Relaxed structures: Ag9In4 with Fe on 7 of 36 Ag sites

The cell and atoms relaxed within their starting symmetry. The learned potential PET-MAD chose the sites of any additives.

The crystal (Ag29Fe7In16), relaxed in r2SCAN:
{"group": "R3m", "cell": {"a": 13.787, "c": 17.216}, "sites": [["Ag", "3a", 0, 0, 0.1785], ["Ag", "3a", 0, 0, 0.9155], ["Ag", "9b", 0.0759, 0.1518, 0.0466], ["Ag", "9b", 0.0956, 0.5478, 0.0477], ["Ag", "9b", 0.0987, 0.5494, 0.5539], ["Ag", "9b", 0.203, 0.1015, 0.2741], ["Ag", "9b", 0.2065, 0.413, 0.7798], ["Ag", "9b", 0.2165, 0.4329, 0.1055], ["Ag", "9b", 0.217, 0.4339, 0.61], ["Ag", "18c", 0.0043, 0.3625, 0.1731], ["Fe", "3a", 0, 0, 0.6648], ["Fe", "9b", 0.1021, 0.2043, 0.6856], ["Fe", "9b", 0.2139, 0.107, 0.6311], ["In", "3a", 0, 0, 0.3669], ["In", "9b", 0.0777, 0.1553, 0.5362], ["In", "9b", 0.0927, 0.5464, 0.8732], ["In", "9b", 0.1662, 0.0831, 0.7849], ["In", "18c", 0.0064, 0.3249, 0.0084]]}
